Relaxed surfaces of TePbO4 (C2/c)

Miller indices refer to the conventional cell with roughly a = 12.5 Å, b = 5.0 Å, c = 5.4 Å, beta = 105.5°. A slab's termination, or an adsorbate's site, needn't be the most stable one. Unless it was free, the lattice is the bulk crystal's, which may come from another functional.

A (100) slab (16 O, 4 Pb and 4 Te atoms), relaxed in r2SCAN+rVV10:
24
Lattice="4.9471 0 0 0 5.4141 0 0 0 26.2793" pbc="T T F"
Pb 3.87 4.113 7.708
O 3.092 2.061 8.414
O 1.888 4.734 8.465
O 0.218 3.038 9.536
O 4.621 0.189 9.573
Te 3.695 1.844 10.147
Te 1.255 4.577 10.202
O 2.178 0.774 10.811
O 2.736 3.445 10.829
O 4.395 1.665 11.863
O 0.598 4.397 11.942
Pb 1.285 2.35 13.126
Pb 3.662 5.067 13.153
O 4.349 3.02 14.337
O 0.552 0.338 14.416
O 2.769 1.229 15.469
O 2.211 3.972 15.451
Te 1.252 0.159 16.133
Te 3.692 2.84 16.077
O 0.326 1.814 16.707
O 4.729 4.379 16.744
O 3.059 2.684 17.815
O 1.855 5.356 17.866
Pb 1.077 3.304 18.571

A (100) slab (24 O, 6 Pb and 6 Te atoms), relaxed in r2SCAN+rVV10 with the first 14 atoms held:
36
Lattice="4.9471 0 0 0 5.4141 0 0 0 32.209" pbc="T T F"
Pb 1.289 2.355 13.14
Pb 3.658 5.062 13.14
O 0.573 0.326 14.37
O 4.374 3.033 14.37
O 2.742 1.259 15.472
O 2.205 3.966 15.472
Te 1.237 0.149 16.104
Te 3.71 2.856 16.104
O 0.269 1.745 16.737
O 4.678 4.452 16.737
O 3.047 2.679 17.839
O 1.9 5.386 17.839
Pb 3.763 0.65 19.069
Pb 1.184 3.357 19.069
Pb 3.863 4.101 7.708
O 3.082 2.055 8.418
O 1.884 4.732 8.463
O 0.211 3.033 9.531
O 4.615 0.186 9.572
Te 3.689 1.84 10.15
Te 1.248 4.573 10.198
O 2.174 0.767 10.814
O 2.729 3.441 10.828
O 4.39 1.664 11.869
O 0.584 4.388 11.933
O 1.89 1.324 20.276
O 3.03 4.048 20.34
O 4.692 2.27 21.381
O 0.299 4.945 21.395
Te 1.226 1.139 22.011
Te 3.732 3.872 22.059
O 2.806 0.112 22.637
O 2.262 2.679 22.677
O 0.59 0.98 23.746
O 4.338 3.656 23.79
Pb 3.558 1.611 24.501
